Relaxed surfaces of Tl3CsMo2O8 (P-3m1)

Miller indices refer to the conventional cell with roughly a = 6.3 Å, c = 8.2 Å. A slab's termination, or an adsorbate's site, needn't be the most stable one. Unless it was free, the lattice is the bulk crystal's, which may come from another functional.

A (0001) slab (4 Cs, 8 Mo, 32 O and 12 Tl atoms), relaxed in r2SCAN+rVV10 with the first 22 atoms held:
56
Lattice="6.2608 0 0 0 10.8441 0 0 0 33.047" pbc="T T F"
Mo 3.13 1.807 13.987
Mo 0 7.229 13.987
O 1.698 0.98 14.607
O 4.563 0.98 14.607
O 3.13 3.461 14.607
O 1.432 6.402 14.607
O 4.828 6.402 14.607
O 0 8.883 14.607
Tl 0 3.615 14.976
Tl 3.13 9.037 14.976
Tl 0 0 16.523
Tl 3.13 5.422 16.523
Tl 3.13 1.807 18.071
Tl 0 7.229 18.071
O 0 1.961 18.44
O 1.432 4.442 18.44
O 4.828 4.442 18.44
O 3.13 7.383 18.44
O 1.698 9.864 18.44
O 4.563 9.864 18.44
Mo 0 3.615 19.06
Mo 3.13 9.037 19.06
Tl 0 10.775 8.462
Tl 3.13 2.183 9.749
Tl 0 6.926 9.766
O 1.672 9.898 10.05
O 4.589 9.898 10.05
O 0 1.853 10.067
O 3.13 7.444 10.137
O 1.426 4.347 10.191
O 4.835 4.347 10.191
Mo 3.13 9.099 10.682
Mo 0 3.49 10.764
O 3.13 1.827 12.205
O 0 7.205 12.208
Cs 3.13 5.466 12.337
Cs 0 10.808 12.39
O 0 3.426 12.541
O 3.13 9.131 12.465
O 3.13 1.996 20.506
O 0 7.135 20.582
Cs 3.13 5.458 20.657
Cs 0 10.801 20.71
O 0 3.595 20.842
O 3.13 9.061 20.839
Mo 3.13 1.932 22.283
Mo 0 7.167 22.365
O 1.704 1.075 22.856
O 4.557 1.075 22.856
O 0 8.822 22.91
O 3.13 3.569 22.98
O 1.458 6.368 22.997
O 4.802 6.368 22.997
Tl 0 3.239 23.298
Tl 3.13 9.34 23.281
Tl 3.13 5.492 24.585

A (01-11) slab (6 Cs, 12 Mo, 48 O and 18 Tl atoms), relaxed in r2SCAN+rVV10 with the first 34 atoms held:
84
Lattice="10.4233 0 0 3.7606 11.9436 0 0 0 30.0143" pbc="T T F"
Tl 4.998 4.99 12.648
Tl 6.878 10.962 12.648
Cs 7.092 1.049 12.735
Cs 8.972 7.021 12.735
Tl 11.066 3.079 12.821
Tl 12.947 9.051 12.821
O 9.911 0.161 13.151
O 11.791 6.133 13.151
O 9.094 3.7 14.167
O 10.974 9.672 14.167
O 6.313 3.074 14.783
O 7.174 5.807 14.783
O 8.193 9.046 14.783
O 9.054 11.779 14.783
Mo 10.275 0.047 14.876
Mo 12.156 6.018 14.876
Tl 3.761 2.098 15.007
Tl 5.641 8.07 15.007
Mo 7.669 4.149 15.139
Mo 9.549 10.121 15.139
O 1.208 1.121 15.231
O 2.228 4.361 15.231
O 3.088 7.093 15.231
O 4.108 10.332 15.231
O 8.85 0.495 15.848
O 10.731 6.467 15.848
O 8.034 4.034 16.863
O 9.914 10.006 16.863
Tl 6.878 1.116 17.193
Tl 8.758 7.088 17.193
Cs 10.853 3.147 17.28
Cs 12.733 9.119 17.28
Tl 4.404 5.177 17.366
Tl 6.284 11.149 17.366
Tl 7.007 1.417 8.232
Tl 9.028 6.678 8.496
Cs 7.119 10.922 8.458
O 10.089 10.653 8.663
O 7.398 4.341 8.785
O 4.984 1.693 9.55
O 7.108 7.782 9.599
O 10.339 8.185 10.178
O 5.025 9.657 10.195
O 8.477 2.169 10.267
Mo 8.149 3.927 10.304
Mo 10.246 9.949 10.268
O 2.326 1.001 10.37
O 9.631 4.902 10.455
Tl 1.978 6.015 10.467
Tl 13.956 11.928 10.472
O 4.52 6.79 10.641
Mo 3.696 2.066 10.718
O 3.229 3.774 10.727
Mo 5.716 8.096 10.66
O 11.716 10.562 11.055
O 8.809 10.422 11.2
O 7.087 4.29 11.678
O 4.241 1.668 12.344
O 6.293 8.254 12.322
O 3.109 1.914 17.693
O 5.161 8.499 17.67
O 2.315 5.878 18.337
O 4.353 11.689 18.815
O 11.869 11.549 18.959
O 6.172 6.394 19.288
Mo 5.706 8.102 19.296
Mo 3.686 2.072 19.354
O 4.882 3.378 19.373
Tl 7.424 4.152 19.548
Tl 9.63 10.183 19.542
O 10.194 5.266 19.559
O 7.076 9.167 19.644
Mo 9.578 0.218 19.746
Mo 11.676 6.241 19.71
O 11.348 7.999 19.747
O 4.376 0.511 19.819
O 9.486 1.983 19.837
O 2.293 2.386 20.415
O 4.417 8.475 20.464
O 2.003 5.826 21.23
O 13.497 11.458 21.352
Tl 10.797 3.489 21.518
Cs 6.044 11.189 21.557
Tl 12.818 8.75 21.782

A (11-22) slab (5 Cs, 10 Mo, 40 O and 15 Tl atoms), relaxed in r2SCAN+rVV10 with the first 36 atoms held:
70
Lattice="10.4233 0 0 0 10.8441 0 0 0 31.3845" pbc="T T F"
O 9.215 0.98 12.983
O 1.329 9.037 13.098
Tl 6.663 0 13.189
O 4.27 4.442 13.183
Cs 1.451 5.422 13.189
O 9.056 6.402 13.196
O 1.573 1.807 13.281
O 4.11 9.864 13.396
Tl 7.9 3.615 14.119
Mo 2.754 9.037 14.169
O 8.195 8.883 14.341
O 3.25 7.383 14.541
Mo 8.691 7.229 14.713
Tl 3.545 1.807 14.763
O 7.335 6.402 15.486
O 9.872 3.615 15.601
Cs 9.994 0 15.692
O 7.175 0.98 15.698
Tl 4.782 5.422 15.692
O 2.389 9.864 15.686
O 10.116 7.229 15.784
O 2.23 4.442 15.898
Tl 6.02 9.037 16.622
Mo 0.874 3.615 16.671
O 6.315 3.461 16.844
O 1.369 1.961 17.044
Mo 6.81 1.807 17.216
Tl 1.665 7.229 17.266
O 5.455 0.98 17.989
O 7.992 9.037 18.103
Tl 2.902 0 18.195
O 0.509 4.442 18.189
Cs 8.114 5.422 18.195
O 5.295 6.402 18.201
O 8.236 1.807 18.287
O 0.35 9.864 18.401
O 2.993 6.403 8.519
Tl 1.763 4.098 8.861
O 1.644 8.782 9.621
Mo 2.281 7.163 9.923
O 0.934 6.077 10.379
O 3.419 3.491 10.567
Cs 3.353 0.14 10.686
O 0.532 0.897 10.762
Tl 8.768 5.422 10.785
O 6.099 4.634 11.056
O 3.449 7.254 11.267
Tl 10.057 9.281 11.257
Mo 4.791 3.642 11.688
O 10.028 3.466 11.84
O 5.324 2.012 12.123
Mo 0.139 1.812 12.214
Tl 5.407 6.944 12.614
Tl 4.158 3.9 18.771
Mo 9.426 9.032 19.171
O 4.241 8.832 19.261
O 9.96 7.378 19.544
Mo 4.774 7.203 19.697
Tl 9.931 1.563 20.128
O 6.116 3.59 20.118
O 3.466 6.21 20.328
Tl 0.797 5.422 20.6
O 9.033 9.948 20.622
Cs 6.211 10.705 20.699
O 6.146 7.353 20.818
O 8.63 4.767 21.006
Mo 7.284 3.681 21.462
O 7.921 2.062 21.763
Tl 7.802 6.746 22.523
O 6.572 4.441 22.865

A (10-11) slab (6 Cs, 12 Mo, 48 O and 18 Tl atoms), relaxed in r2SCAN+rVV10 with the first 30 atoms held:
84
Lattice="10.4233 0 0 -3.7606 11.9436 0 0 0 30.0143" pbc="T T F"
Tl 6.663 2.098 12.735
Tl 4.782 8.07 12.735
O 4.11 1.294 13.333
O 2.23 7.266 13.333
O 1.329 0.419 13.409
Tl 3.545 4.398 13.406
O -0.551 6.39 13.409
Tl 1.665 10.37 13.406
Mo 2.754 0.867 14.381
Mo 0.874 6.839 14.381
O 8.195 0.8 14.602
O 7.175 4.039 14.602
O 6.315 6.772 14.602
O 5.295 10.011 14.602
Cs -0.429 3.147 15.007
Cs -2.31 9.119 15.007
O 2.389 2.254 15.412
O 1.369 5.493 15.412
O 0.509 8.226 15.412
O -0.511 11.465 15.412
Mo 6.81 5.426 15.633
Mo 4.93 11.398 15.633
Tl 6.02 1.895 16.608
O 8.236 5.875 16.605
Tl 4.139 7.867 16.608
O 6.355 11.847 16.605
O 5.455 4.999 16.682
O 3.574 10.971 16.682
Tl 2.902 4.196 17.28
Tl 1.022 10.167 17.28
Tl 0.231 0.071 8.301
Tl 8.354 3.146 8.351
O 1.929 11.387 8.672
O 3.545 4.264 8.951
O 6.443 4.421 9.016
Tl 5.791 8.29 9.158
O 8.383 0.231 9.34
O 3.725 9.407 9.81
Mo 3.232 11.132 9.775
Mo 4.923 4.693 9.9
O 0.736 1.833 9.979
O -2.303 10.592 9.981
O -0.616 4.397 10.11
O -1.208 7.875 10.217
Cs 1.584 6.807 10.312
Cs 3.592 0.96 10.386
O 4.773 6.424 10.38
Mo 0.223 3.143 11.056
Mo -1.726 9.316 11.079
O 4.903 3.69 11.365
O 2.634 11.603 11.386
Tl 8.015 5.906 11.83
O 1.584 3.856 11.936
O 7.324 8.792 12.074
O -0.396 9.935 12.076
O 9.471 2.458 12.174
Tl 5.919 11.731 12.183
Tl 1.765 0.535 17.832
O -1.787 9.808 17.841
O 8.08 2.33 17.938
O 0.36 3.474 17.94
O 6.1 8.409 18.079
Tl -0.331 6.359 18.184
O 5.05 0.663 18.628
O 2.781 8.576 18.649
Mo 9.411 2.95 18.936
Mo 7.462 9.122 18.959
O 2.911 5.841 19.635
Cs 4.093 11.306 19.628
Cs 6.101 5.458 19.702
O 8.892 4.39 19.797
O -2.123 7.869 19.904
O -0.436 1.673 20.033
O 6.948 10.432 20.036
Mo 2.761 7.572 20.114
Mo 4.453 1.134 20.239
O 3.959 2.858 20.204
O 3.062 0.091 20.674
Tl 1.894 3.976 20.856
O 1.242 7.845 20.998
O 4.139 8.002 21.063
O 5.756 0.879 21.343
Tl 0.791 0.25 21.713
Tl -0.67 9.12 21.663

A (0001) slab (6 Cs, 12 Mo, 48 O and 18 Tl atoms), relaxed in r2SCAN+rVV10 with the first 30 atoms held:
84
Lattice="6.2608 0 0 0 10.8441 0 0 0 41.3805" pbc="T T F"
Tl 0 0 16.523
Tl 3.13 5.422 16.523
Tl 3.13 1.807 18.071
Tl 0 7.229 18.071
O 0 1.961 18.44
O 1.432 4.442 18.44
O 4.828 4.442 18.44
O 3.13 7.383 18.44
O 1.698 9.864 18.44
O 4.563 9.864 18.44
Mo 0 3.615 19.06
Mo 3.13 9.037 19.06
O 3.13 1.807 20.538
O 0 7.229 20.538
Cs 0 0 20.69
Cs 3.13 5.422 20.69
O 0 3.615 20.843
O 3.13 9.037 20.843
Mo 3.13 1.807 22.32
Mo 0 7.229 22.32
O 1.698 0.98 22.94
O 4.563 0.98 22.94
O 3.13 3.461 22.94
O 1.432 6.402 22.94
O 4.828 6.402 22.94
O 0 8.883 22.94
Tl 0 3.615 23.31
Tl 3.13 9.037 23.31
Tl 0 0 24.857
Tl 3.13 5.422 24.857
Tl 0 10.808 8.436
Tl 3.13 2.253 9.692
Tl 0 6.887 9.813
O 1.661 9.788 9.947
O 4.599 9.788 9.947
O 0 1.769 10.173
O 1.425 4.26 10.224
O 4.836 4.26 10.224
O 3.13 7.349 10.152
Mo 3.13 9.032 10.606
Mo 0 3.419 10.832
O 3.13 1.932 12.154
O 0 7.171 12.27
Cs 3.13 5.394 12.36
O 3.13 9.168 12.384
Cs 0 10.598 12.364
O 0 3.422 12.607
Mo 3.13 1.774 13.926
Mo 0 7.102 14.05
O 1.719 0.87 14.494
O 4.542 0.87 14.494
O 1.416 6.224 14.623
O 4.844 6.224 14.623
O 3.13 3.369 14.678
O 0 8.737 14.727
Tl 3.13 9.207 14.881
Tl 0 3.575 15.056
Tl 3.13 1.847 26.324
Tl 0 7.06 26.5
O 0 2.053 26.702
O 3.13 7.53 26.653
O 1.714 10.042 26.758
O 4.547 10.042 26.758
O 1.412 4.552 26.887
O 4.849 4.552 26.887
Mo 3.13 9.164 27.33
Mo 0 3.648 27.455
O 3.13 2 28.773
Cs 0 0.028 29.02
Cs 3.13 5.668 29.017
O 0 7.098 28.997
O 3.13 9.095 29.11
O 0 3.49 29.226
Mo 3.13 2.003 30.549
Mo 0 7.234 30.775
O 1.705 1.162 31.157
O 4.556 1.162 31.157
O 3.13 3.653 31.207
O 0 8.917 31.228
O 1.469 6.479 31.434
O 4.792 6.479 31.434
Tl 3.13 9.38 31.567
Tl 0 3.169 31.688
Tl 3.13 5.458 32.944
